Relaxed structures from a DFT study of Ta on Mo's site at the 1/2⟨111⟩ edge dislocation in Mo (Im-3m)

They can include metastable forms and reference structures, such as a clean host or a free molecule. Learned potentials proposed many of the starting structures, and made any amorphous part.

The defect in the dipole's cell (Mo608Ta), relaxed in PBEsol with the first 430 atoms held:
609
Lattice="39.4671 0 0 0.48 30.9928 -2.5555 0 0 7.6665" pbc="T T T"
Mo 0.737 15.525 -1.279
Mo 19.166 15.548 -1.276
Mo 3.352 15.666 -1.283
Mo 16.553 15.688 -1.271
Mo 5.978 15.79 -1.285
Mo 13.926 15.808 -1.269
Mo 8.623 15.868 -1.281
Mo 11.278 15.875 -1.274
Mo 0.596 20.058 -1.292
Mo 3.249 20.169 -1.292
Mo 16.651 20.191 -1.264
Mo 5.921 20.255 -1.288
Mo 8.605 20.305 -1.281
Mo 11.294 20.31 -1.274
Mo 13.979 20.27 -1.267
Mo 3.116 24.606 -1.279
Mo 16.776 24.633 -1.279
Mo 5.853 24.684 -1.278
Mo 8.585 24.732 -1.278
Mo 11.314 24.739 -1.277
Mo 14.043 24.704 -1.277
Mo 39.632 28.833 -1.274
Mo 2.982 28.958 -1.275
Mo 16.897 29.002 -1.282
Mo 5.782 29.067 -1.276
Mo 8.563 29.141 -1.276
Mo 14.105 29.103 -1.283
Mo 11.332 29.156 -1.281
Mo 7.921 9.15 -0.061
Mo 0.536 0.027 -0.001
Mo 17.433 0.123 -0.001
Mo 3.369 0.162 -0.002
Mo 6.193 0.287 -0.003
Mo 14.602 0.259 -0.001
Mo 8.998 0.365 -0.001
Mo 11.792 0.355 -0.001
Mo 26 4.092 0.002
Mo 28.751 4.053 -0.001
Mo 31.499 4.063 -0.003
Mo 34.255 4.121 -0.004
Mo 23.237 4.174 0.003
Mo 37.024 4.211 -0.005
Mo 0.342 4.321 -0.009
Mo 20.457 4.281 0.006
Mo 3.151 4.448 -0.015
Mo 17.654 4.41 0.012
Mo 6.005 4.602 -0.018
Mo 14.806 4.567 0.015
Mo 11.882 4.737 0
Mo 8.942 4.756 -0.001
Mo 26.061 8.509 -0.007
Mo 28.769 8.474 -0.003
Mo 31.477 8.481 0.001
Mo 34.185 8.527 0.005
Mo 23.36 8.578 -0.009
Mo 36.887 8.604 0.007
Mo 20.668 8.673 -0.008
Mo 39.581 8.703 0.005
Mo 2.783 8.817 0
Mo 17.996 8.785 -0.003
Mo 15.368 8.926 0.015
Mo 5.402 8.957 -0.021
Mo 10.372 9.237 0.008
Mo 28.786 12.909 -0.006
Mo 31.459 12.915 0.003
Mo 26.12 12.958 -0.013
Mo 34.122 12.977 0.009
Mo 23.472 13.054 -0.015
Mo 36.768 13.08 0.011
Mo 20.845 13.179 -0.012
Mo 39.395 13.207 0.009
Mo 2.541 13.349 0.006
Mo 18.233 13.32 -0.008
Mo 5.145 13.5 0.004
Mo 15.631 13.474 -0.004
Mo 7.76 13.626 0.002
Mo 13.021 13.609 -0.001
Mo 10.391 13.67 0
Mo 39.271 17.75 -0.011
Mo 2.426 17.883 -0.013
Mo 18.353 17.864 0.012
Mo 5.066 17.995 -0.012
Mo 15.719 17.981 0.014
Mo 7.724 18.072 -0.007
Mo 10.396 18.096 0.002
Mo 13.065 18.064 0.01
Mo 2.286 22.367 -0.008
Mo 15.813 22.448 0.007
Mo 4.986 22.452 -0.007
Mo 7.693 22.509 -0.004
Mo 10.401 22.529 0.001
Mo 13.109 22.507 0.004
Mo 2.124 26.756 0.004
Mo 4.898 26.854 0.002
Mo 7.657 26.924 0.001
Mo 10.407 26.95 0
Mo 13.156 26.926 -0.003
Mo 15.914 26.857 -0.004
Mo 38.594 30.931 -0.001
Mo 12.836 9.119 0.058
Mo 4.847 6.682 1.25
Mo 7.726 6.818 1.226
Mo 22.242 2.038 1.281
Mo 36.157 2.006 1.274
Mo 38.969 2.127 1.272
Mo 19.421 2.17 1.283
Mo 2.33 2.26 1.269
Mo 16.58 2.319 1.285
Mo 5.179 2.408 1.269
Mo 8.033 2.543 1.271
Mo 13.721 2.477 1.281
Mo 10.875 2.571 1.279
Mo 25.12 6.316 1.276
Mo 27.85 6.268 1.276
Mo 30.578 6.262 1.276
Mo 33.309 6.298 1.277
Mo 22.385 6.396 1.278
Mo 36.044 6.367 1.277
Mo 19.643 6.496 1.283
Mo 38.785 6.46 1.275
Mo 2.066 6.567 1.267
Mo 16.886 6.612 1.296
Mo 14.068 6.742 1.31
Mo 11.056 6.852 1.3
Mo 27.882 10.699 1.27
Mo 30.571 10.69 1.277
Mo 33.258 10.725 1.284
Mo 22.534 10.842 1.262
Mo 25.2 10.752 1.264
Mo 35.934 10.801 1.29
Mo 38.594 10.906 1.29
Mo 1.764 11.03 1.288
Mo 19.887 10.957 1.265
Mo 17.268 11.093 1.27
Mo 4.369 11.178 1.281
Mo 14.681 11.264 1.281
Mo 6.945 11.353 1.271
Mo 12.107 11.42 1.286
Mo 9.524 11.462 1.274
Mo 35.846 15.293 1.283
Mo 22.646 15.356 1.27
Mo 38.463 15.43 1.279
Mo 20.036 15.499 1.276
Mo 1.608 15.573 1.275
Mo 17.425 15.642 1.284
Mo 4.225 15.71 1.271
Mo 6.857 15.822 1.271
Mo 14.804 15.772 1.287
Mo 9.509 15.879 1.276
Mo 12.163 15.86 1.284
Mo 1.477 20.097 1.264
Mo 4.138 20.201 1.263
Mo 14.872 20.248 1.29
Mo 17.538 20.157 1.291
Mo 6.814 20.276 1.27
Mo 9.502 20.311 1.276
Mo 12.19 20.302 1.284
Mo 1.288 24.542 1.279
Mo 4.029 24.635 1.277
Mo 17.689 24.604 1.276
Mo 6.765 24.704 1.276
Mo 9.495 24.739 1.278
Mo 12.223 24.732 1.278
Mo 14.953 24.684 1.278
Mo 1.106 28.876 1.282
Mo 3.917 28.997 1.28
Mo 17.833 28.961 1.272
Mo 6.712 29.097 1.28
Mo 12.255 29.145 1.275
Mo 15.033 29.074 1.272
Mo 9.486 29.154 1.278
Mo 37.95 4.246 2.55
Mo 1.275 4.361 2.545
Mo 4.096 4.495 2.539
Mo 6.971 4.659 2.537
Mo 26.964 8.493 2.55
Mo 21.564 8.639 2.547
Mo 24.26 8.552 2.547
Mo 6.254 9.014 2.521
Mo 8.748 9.203 2.507
Mo 27.007 12.936 2.544
Mo 24.353 13.019 2.54
Mo 21.718 13.135 2.542
Mo 19.102 13.271 2.546
Mo 0.676 17.796 2.544
Mo 3.303 17.923 2.542
Mo 5.95 18.025 2.544
Mo 0.491 22.3 2.548
Mo 3.185 22.398 2.547
Mo 5.887 22.475 2.549
Mo 1.48 0.072 2.554
Mo 18.378 0.075 2.554
Mo 4.312 0.206 2.554
Mo 15.544 0.216 2.554
Mo 7.13 0.321 2.553
Mo 12.727 0.331 2.556
Mo 9.93 0.373 2.554
Mo 24.16 4.143 2.558
Mo 26.917 4.074 2.557
Mo 29.666 4.051 2.554
Mo 32.417 4.078 2.552
Mo 35.176 4.148 2.552
Mo 21.386 4.243 2.561
Mo 18.592 4.365 2.566
Mo 15.761 4.51 2.57
Mo 12.871 4.684 2.567
Mo 9.923 4.78 2.555
Mo 29.671 8.472 2.554
Mo 32.38 8.492 2.558
Mo 35.087 8.55 2.561
Mo 37.787 8.635 2.562
Mo 1.008 8.739 2.56
Mo 18.882 8.746 2.551
Mo 3.665 8.86 2.552
Mo 16.235 8.876 2.562
Mo 13.665 9.045 2.599
Mo 11.18 9.222 2.593
Mo 29.677 12.905 2.552
Mo 32.348 12.93 2.561
Mo 35.006 13.008 2.566
Mo 37.646 13.12 2.566
Mo 0.801 13.253 2.564
Mo 3.409 13.399 2.561
Mo 16.498 13.422 2.551
Mo 6.015 13.547 2.559
Mo 13.892 13.569 2.553
Mo 8.635 13.652 2.557
Mo 11.269 13.661 2.556
Mo 19.227 17.82 2.566
Mo 16.6 17.945 2.569
Mo 13.952 18.041 2.567
Mo 8.614 18.086 2.55
Mo 11.287 18.092 2.56
Mo 16.712 22.421 2.562
Mo 8.596 22.52 2.553
Mo 11.304 22.526 2.557
Mo 14.012 22.491 2.56
Mo 39.732 26.682 2.562
Mo 3.05 26.791 2.558
Mo 16.837 26.826 2.55
Mo 5.819 26.882 2.557
Mo 8.574 26.938 2.556
Mo 11.323 26.948 2.554
Mo 14.074 26.907 2.552
Mo 39.539 30.976 2.555
Mo 37.092 2.045 3.829
Mo 20.364 2.124 3.837
Mo 0.443 2.17 3.827
Mo 3.277 2.308 3.824
Mo 17.53 2.267 3.84
Mo 14.674 2.425 3.839
Mo 6.132 2.458 3.825
Mo 8.98 2.568 3.826
Mo 11.822 2.555 3.837
Mo 26.031 6.296 3.831
Mo 28.759 6.262 3.831
Mo 31.488 6.269 3.831
Mo 34.22 6.318 3.832
Mo 23.297 6.366 3.832
Mo 36.957 6.397 3.832
Mo 0.233 6.494 3.828
Mo 20.558 6.461 3.835
Mo 2.987 6.605 3.816
Mo 17.809 6.572 3.845
Mo 5.788 6.724 3.801
Mo 8.73 6.847 3.791
Mo 26.093 10.73 3.821
Mo 28.778 10.691 3.827
Mo 31.467 10.697 3.834
Mo 34.152 10.747 3.842
Mo 23.421 10.809 3.817
Mo 36.823 10.834 3.845
Mo 20.767 10.916 3.819
Mo 39.476 10.945 3.845
Mo 18.138 11.045 3.824
Mo 2.636 11.076 3.842
Mo 5.231 11.236 3.833
Mo 15.54 11.203 3.832
Mo 7.805 11.399 3.826
Mo 12.967 11.376 3.841
Mo 10.387 11.468 3.835
Mo 36.719 15.337 3.837
Mo 20.905 15.451 3.829
Mo 39.334 15.478 3.833
Mo 2.48 15.62 3.828
Mo 18.296 15.595 3.837
Mo 15.679 15.732 3.841
Mo 5.101 15.752 3.825
Mo 7.739 15.848 3.828
Mo 13.045 15.837 3.841
Mo 10.394 15.881 3.835
Mo 39.184 20.016 3.82
Mo 2.362 20.134 3.819
Mo 18.423 20.121 3.846
Mo 5.028 20.23 3.821
Mo 15.762 20.221 3.846
Mo 7.709 20.293 3.827
Mo 10.398 20.313 3.834
Mo 13.085 20.288 3.841
Mo 2.202 24.575 3.833
Mo 4.942 24.661 3.832
Mo 7.675 24.72 3.832
Mo 10.405 24.741 3.833
Mo 13.133 24.72 3.833
Mo 15.864 24.66 3.832
Mo 2.045 28.918 3.836
Mo 18.771 28.919 3.827
Mo 4.851 29.034 3.835
Mo 15.964 29.04 3.828
Mo 7.638 29.122 3.835
Mo 13.179 29.128 3.829
Mo 10.409 29.159 3.832
Mo 15.018 6.695 3.86
Mo 12.106 6.833 3.881
Mo 19.324 0.027 5.11
Mo 2.425 0.117 5.11
Mo 5.254 0.248 5.109
Mo 16.488 0.17 5.109
Mo 8.065 0.348 5.109
Mo 13.663 0.298 5.111
Mo 10.86 0.369 5.109
Mo 25.081 4.116 5.113
Mo 27.834 4.061 5.111
Mo 30.582 4.054 5.108
Mo 33.335 4.097 5.107
Mo 22.313 4.207 5.115
Mo 36.099 4.179 5.106
Mo 19.526 4.322 5.119
Mo 38.878 4.283 5.103
Mo 2.211 4.403 5.099
Mo 5.047 4.546 5.093
Mo 16.71 4.458 5.126
Mo 13.843 4.626 5.127
Mo 7.948 4.712 5.099
Mo 10.895 4.772 5.108
Mo 25.16 8.528 5.103
Mo 27.866 8.482 5.106
Mo 30.574 8.474 5.11
Mo 33.283 8.508 5.114
Mo 22.462 8.607 5.102
Mo 35.988 8.576 5.117
Mo 19.774 8.708 5.104
Mo 38.685 8.668 5.117
Mo 1.898 8.776 5.114
Mo 17.114 8.829 5.112
Mo 4.54 8.907 5.101
Mo 14.512 8.981 5.139
Mo 7.095 9.082 5.061
Mo 9.574 9.234 5.087
Mo 27.895 12.919 5.101
Mo 30.568 12.907 5.111
Mo 25.235 12.986 5.096
Mo 33.236 12.951 5.118
Mo 35.888 13.042 5.121
Mo 22.594 13.093 5.096
Mo 19.972 13.224 5.099
Mo 38.521 13.163 5.121
Mo 1.672 13.3 5.119
Mo 4.277 13.45 5.115
Mo 17.365 13.37 5.104
Mo 14.762 13.523 5.107
Mo 6.886 13.59 5.114
Mo 12.146 13.64 5.111
Mo 9.513 13.667 5.112
Mo 38.4 17.703 5.101
Mo 1.55 17.84 5.099
Mo 20.099 17.774 5.12
Mo 17.478 17.906 5.124
Mo 4.184 17.96 5.098
Mo 14.837 18.013 5.123
Mo 6.836 18.051 5.101
Mo 9.504 18.094 5.109
Mo 12.177 18.081 5.118
Mo 1.388 22.334 5.103
Mo 4.085 22.426 5.103
Mo 17.611 22.392 5.118
Mo 6.79 22.494 5.105
Mo 9.499 22.527 5.11
Mo 12.207 22.519 5.113
Mo 14.913 22.471 5.117
Mo 1.196 26.72 5.116
Mo 3.974 26.824 5.113
Mo 17.761 26.792 5.105
Mo 6.739 26.905 5.112
Mo 9.491 26.947 5.111
Mo 12.239 26.94 5.108
Mo 14.993 26.884 5.107
Mo 37.65 30.886 5.111
Mo 12.011 9.179 5.168
Mo 6.746 6.771 6.35
Mo 35.223 1.969 6.385
Mo 21.304 2.08 6.392
Mo 38.03 2.085 6.383
Mo 1.385 2.214 6.382
Mo 18.477 2.218 6.394
Mo 4.227 2.357 6.38
Mo 15.628 2.372 6.396
Mo 7.084 2.505 6.384
Mo 12.77 2.521 6.391
Mo 9.927 2.575 6.386
Mo 24.209 6.34 6.387
Mo 26.94 6.28 6.386
Mo 29.668 6.26 6.387
Mo 32.398 6.281 6.387
Mo 35.132 6.341 6.387
Mo 21.472 6.427 6.389
Mo 37.871 6.428 6.387
Mo 1.149 6.53 6.381
Mo 18.727 6.533 6.397
Mo 3.913 6.644 6.367
Mo 15.956 6.653 6.412
Mo 13.098 6.794 6.433
Mo 9.837 6.851 6.375
Mo 26.987 10.712 6.378
Mo 29.674 10.688 6.385
Mo 32.363 10.709 6.392
Mo 24.31 10.779 6.374
Mo 35.044 10.772 6.399
Mo 21.649 10.878 6.373
Mo 37.71 10.868 6.401
Mo 0.888 10.987 6.401
Mo 19.011 11 6.377
Mo 3.505 11.125 6.396
Mo 16.403 11.146 6.383
Mo 6.089 11.297 6.385
Mo 13.826 11.325 6.396
Mo 8.665 11.438 6.381
Mo 11.248 11.452 6.396
Mo 21.775 15.403 6.383
Mo 37.592 15.383 6.391
Mo 29.68 19.521 -1.282
Mo 27.092 19.607 -1.292
Mo 32.262 19.606 -1.27
Mo 24.527 19.793 -1.278
Mo 34.836 19.772 -1.281
Mo 37.434 19.928 -1.289
Mo 21.931 19.952 -1.27
Mo 19.305 20.083 -1.265
Mo 27.982 24.159 -1.339
Mo 25.059 24.303 -1.307
Mo 34.298 24.282 -1.251
Mo 22.265 24.426 -1.291
Mo 37.089 24.397 -1.265
Mo 19.516 24.539 -1.282
Mo 39.842 24.507 -1.276
Mo 28.254 28.449 -1.284
Mo 31.101 28.438 -1.271
Mo 25.406 28.57 -1.285
Mo 33.952 28.554 -1.271
Mo 22.545 28.732 -1.287
Mo 36.803 28.698 -1.27
Mo 19.712 28.874 -1.284
Mo 31.364 24.166 -1.233
Mo 28.88 21.717 -0.052
Mo 28.802 17.331 -0.003
Mo 31.437 17.348 -0.004
Mo 26.174 17.422 -0.001
Mo 34.057 17.458 -0.006
Mo 23.57 17.574 0.002
Mo 36.662 17.606 -0.008
Mo 20.968 17.727 0.008
Mo 26.403 21.953 -0.043
Mo 33.808 21.995 0.027
Mo 23.835 22.12 -0.01
Mo 36.404 22.143 0.001
Mo 21.189 22.254 0.004
Mo 39.064 22.263 -0.007
Mo 18.508 22.36 0.006
Mo 27.218 26.302 -0.01
Mo 30.176 26.256 -0.016
Mo 33.12 26.355 0.016
Mo 24.312 26.49 -0.019
Mo 35.986 26.512 0.015
Mo 21.485 26.633 -0.012
Mo 38.802 26.641 0.008
Mo 18.688 26.756 -0.007
Mo 30.147 30.631 0
Mo 27.349 30.667 -0.002
Mo 32.946 30.685 0.001
Mo 24.531 30.782 0
Mo 35.766 30.801 0
Mo 21.697 30.923 -0.001
Mo 31.309 21.815 0.055
Mo 26.003 24.256 1.24
Mo 30.588 1.849 1.276
Mo 25.041 1.925 1.281
Mo 27.819 1.856 1.28
Mo 33.364 1.908 1.275
Mo 27.909 15.136 1.27
Mo 30.565 15.12 1.277
Mo 25.266 15.224 1.266
Mo 33.216 15.18 1.283
Mo 30.548 19.526 1.28
Mo 27.952 19.557 1.266
Mo 25.383 19.728 1.271
Mo 33.12 19.657 1.283
Mo 35.698 19.829 1.271
Mo 22.8 19.904 1.283
Mo 20.183 20.042 1.289
Mo 38.307 19.973 1.265
Ta 29.108 24.108 1.26
Mo 32.377 24.201 1.325
Mo 35.233 24.322 1.303
Mo 23.193 24.386 1.258
Mo 38.009 24.435 1.286
Mo 20.43 24.504 1.271
Mo 29.205 28.437 1.276
Mo 26.355 28.52 1.27
Mo 32.051 28.469 1.285
Mo 34.903 28.601 1.285
Mo 23.499 28.678 1.269
Mo 37.748 28.745 1.284
Mo 20.654 28.828 1.27
Mo 34.926 17.506 2.549
Mo 37.53 17.655 2.547
Mo 27.22 21.871 2.494
Mo 24.696 22.069 2.539
Mo 25.273 26.428 2.54
Mo 22.423 26.588 2.541
Mo 19.618 26.717 2.547
Mo 29.681 17.323 2.553
Mo 27.048 17.382 2.554
Mo 32.314 17.375 2.551
Mo 24.437 17.521 2.557
Mo 21.836 17.677 2.561
Mo 29.668 21.709 2.568
Mo 32.129 21.869 2.609
Mo 34.658 22.05 2.572
Mo 22.074 22.214 2.556
Mo 37.286 22.186 2.552
Mo 19.404 22.327 2.561
Mo 28.2 26.281 2.568
Mo 31.155 26.253 2.56
Mo 34.087 26.413 2.575
Mo 36.928 26.557 2.568
Mo 28.282 30.645 2.555
Mo 31.078 30.639 2.556
Mo 25.474 30.738 2.554
Mo 33.886 30.721 2.556
Mo 36.709 30.843 2.555
Mo 22.642 30.875 2.555
Mo 28.742 1.845 3.834
Mo 25.969 1.897 3.837
Mo 31.511 1.863 3.83
Mo 34.292 1.937 3.83
Mo 23.178 1.996 3.836
Mo 28.794 15.12 3.827
Mo 31.45 15.133 3.835
Mo 26.144 15.188 3.822
Mo 34.095 15.213 3.839
Mo 23.517 15.308 3.824
Mo 28.818 19.531 3.827
Mo 31.408 19.56 3.841
Mo 26.24 19.666 3.823
Mo 33.976 19.715 3.833
Mo 23.664 19.849 3.836
Mo 36.564 19.88 3.824
Mo 21.059 19.999 3.843
Mo 26.991 24.205 3.788
Mo 24.119 24.345 3.811
Mo 21.347 24.466 3.823
Mo 38.925 24.472 3.838
Mo 18.601 24.572 3.83
Mo 30.155 28.432 3.839
Mo 27.308 28.476 3.828
Mo 32.998 28.506 3.839
Mo 24.45 28.625 3.825
Mo 35.856 28.652 3.842
Mo 21.599 28.78 3.825
Mo 38.691 28.789 3.839
Mo 30.309 24.147 3.875
Mo 33.342 24.24 3.87
Mo 36.167 24.359 3.852
Mo 30.56 17.328 5.107
Mo 27.923 17.351 5.11
Mo 33.186 17.413 5.107
Mo 25.304 17.469 5.11
Mo 22.704 17.626 5.116
Mo 35.794 17.556 5.104
Mo 28.049 21.807 5.052
Mo 30.484 21.763 5.143
Mo 25.552 22.012 5.082
Mo 35.528 22.098 5.117
Mo 22.956 22.169 5.109
Mo 38.173 22.225 5.106
Mo 20.298 22.291 5.115
Mo 29.19 26.231 5.112
Mo 32.151 26.306 5.122
Mo 26.234 26.371 5.096
Mo 23.368 26.54 5.096
Mo 35.037 26.464 5.127
Mo 37.867 26.6 5.122
Mo 20.549 26.677 5.101
Mo 29.216 30.631 5.111
Mo 26.411 30.703 5.11
Mo 32.012 30.662 5.111
Mo 23.588 30.827 5.11
Mo 34.824 30.759 5.112
Mo 20.75 30.972 5.11
Mo 32.964 21.932 5.155
Mo 29.664 1.844 6.388
Mo 26.895 1.872 6.391
Mo 32.436 1.881 6.386
Mo 24.11 1.96 6.392
Mo 29.679 15.115 6.386
Mo 27.025 15.159 6.379
Mo 32.334 15.153 6.393
Mo 24.39 15.264 6.378
Mo 34.971 15.252 6.395
